Relaxed structures: Pm-3m CuAu3(111) on P63/mmc Cr2AlC(0001)

1 cell of CuAu3(111) on 4 of Cr2AlC(0001), with [1-10] along [11-20]; the film is strained by −0.1% and −0.1% in the plane and +0.5% along its normal. The learned potential PET-MAD placed the film on the substrate, for up to three pairs of terminations. DFT then relaxed up to 6 Å on each side of the interface, with the rest of the substrate held and the rest of the film rigid, and the same atoms of each slab alone.

The interface (8 Al, 15 Au, 8 C, 16 Cr and 5 Cu atoms), relaxed in r2SCAN+rVV10:
52
Lattice="5.6485 0 0 -2.8242 4.8917 0 0 0 35.84" pbc="T T F"
Al -0.005 1.637 6.873
Al 2.819 1.637 6.873
Al -1.417 4.082 6.873
Al 1.407 4.082 6.873
Cr 1.412 0.818 9.049
Cr 4.236 0.818 9.049
Cr 0 3.264 9.049
Cr 2.824 3.264 9.049
C 0 0.004 10.106
C 2.824 0.004 10.106
C -1.412 2.45 10.106
C 1.412 2.45 10.106
Cr 0.001 1.633 11.188
Cr 2.825 1.633 11.188
Cr -1.411 4.079 11.188
Cr 1.413 4.079 11.188
Al 1.415 0.818 13.266
Al 4.236 0.819 13.267
Al 0.002 3.263 13.261
Al 2.826 3.262 13.266
Cr 0 1.639 15.357
Cr 2.826 1.633 15.371
Cr -1.406 4.076 15.357
Cr 1.408 4.076 15.357
C 0.003 0.001 16.4
C 2.827 0.007 16.435
C 1.417 2.446 16.435
C 4.234 2.445 16.435
Cr -0.003 3.266 17.442
Cr 1.4 0.81 17.454
Cr 4.253 0.808 17.451
Cr 2.825 3.279 17.454
Cu 2.821 1.635 19.596
Au -0.006 1.624 19.666
Au -1.432 4.091 19.668
Au 1.417 4.089 19.666
Au -1.397 2.44 21.97
Au 1.43 2.438 21.962
Cu -2.808 4.885 21.981
Au 0.014 4.885 21.971
Au 1.445 0.799 24.268
Au 4.269 0.799 24.268
Cu 0.033 3.245 24.268
Au 2.857 3.245 24.268
Au 0.034 1.623 26.571
Cu 2.851 1.616 26.597
Au -1.372 4.056 26.572
Au 1.438 4.058 26.571
Cu -2.788 4.878 28.774
Au 2.854 0.005 28.954
Au -1.391 2.418 28.954
Au 1.466 2.425 28.955

The strained slab of Pm-3m CuAu3(111) alone (15 Au and 5 Cu atoms), relaxed in r2SCAN+rVV10:
20
Lattice="5.6485 0 0 -2.8242 4.8917 0 0 0 22.4" pbc="T T F"
Au -0.006 1.604 6.567
Au -1.437 4.084 6.563
Au 1.427 4.085 6.567
Cu 2.82 1.627 6.727
Cu 5.628 0.006 8.886
Au 1.388 2.454 8.913
Au 4.226 2.453 8.906
Au -0.017 4.888 8.906
Au 1.398 0.817 11.2
Au 4.222 0.817 11.2
Cu -0.014 3.263 11.2
Au 2.81 3.263 11.2
Au -0.013 1.641 13.503
Cu 2.804 1.635 13.529
Au -1.418 4.074 13.504
Au 1.391 4.076 13.503
Cu 5.638 0.004 15.706
Au 2.808 0.023 15.886
Au 1.42 2.443 15.887
Au 4.211 2.436 15.886

The interface (8 Al, 15 Au, 8 C, 16 Cr and 5 Cu atoms), relaxed in r2SCAN+rVV10:
52
Lattice="5.6485 0 0 -2.8242 4.8917 0 0 0 35.84" pbc="T T F"
Cr 0.002 1.631 6.971
Cr 2.827 1.631 6.971
Cr -1.41 4.077 6.971
Cr 1.414 4.077 6.971
C 0.002 0.001 7.982
C 2.826 0.001 7.982
C -1.411 2.447 7.982
C 1.414 2.447 7.982
Cr 1.416 0.817 9.077
Cr 4.24 0.817 9.077
Cr 0.004 3.262 9.077
Cr 2.828 3.262 9.077
Al 0 1.631 11.176
Al 2.824 1.631 11.176
Al -1.412 4.076 11.176
Al 1.412 4.076 11.176
Cr 1.413 0.814 13.255
Cr 4.238 0.813 13.255
Cr 0.003 3.26 13.255
Cr 2.825 3.26 13.255
C -1.409 2.444 14.319
C 1.415 2.443 14.319
C -2.82 4.89 14.319
C 0.002 4.89 14.319
Cr 0.003 1.629 15.387
Cr 2.829 1.629 15.386
Cr -1.408 4.072 15.386
Cr 1.416 4.074 15.387
Al 1.417 0.812 17.393
Al 4.24 0.798 17.419
Al 0.016 3.265 17.419
Al 2.815 3.265 17.418
Au -0.006 1.633 19.515
Au 2.835 1.632 19.51
Au -1.41 4.064 19.508
Cu 1.413 4.074 19.566
Au 1.413 2.433 21.892
Cu 4.237 2.439 21.91
Au -2.818 4.888 21.892
Au -0.002 4.888 21.886
Cu 1.411 0.808 24.198
Au 4.236 0.808 24.198
Au -0.001 3.254 24.198
Au 2.823 3.254 24.198
Au 0.007 1.619 26.502
Au 2.816 1.622 26.501
Au -1.412 4.078 26.501
Cu 1.405 4.072 26.527
Cu -1.41 2.441 28.704
Au 1.409 2.46 28.884
Au 0.021 4.88 28.885
Au 2.812 4.873 28.884
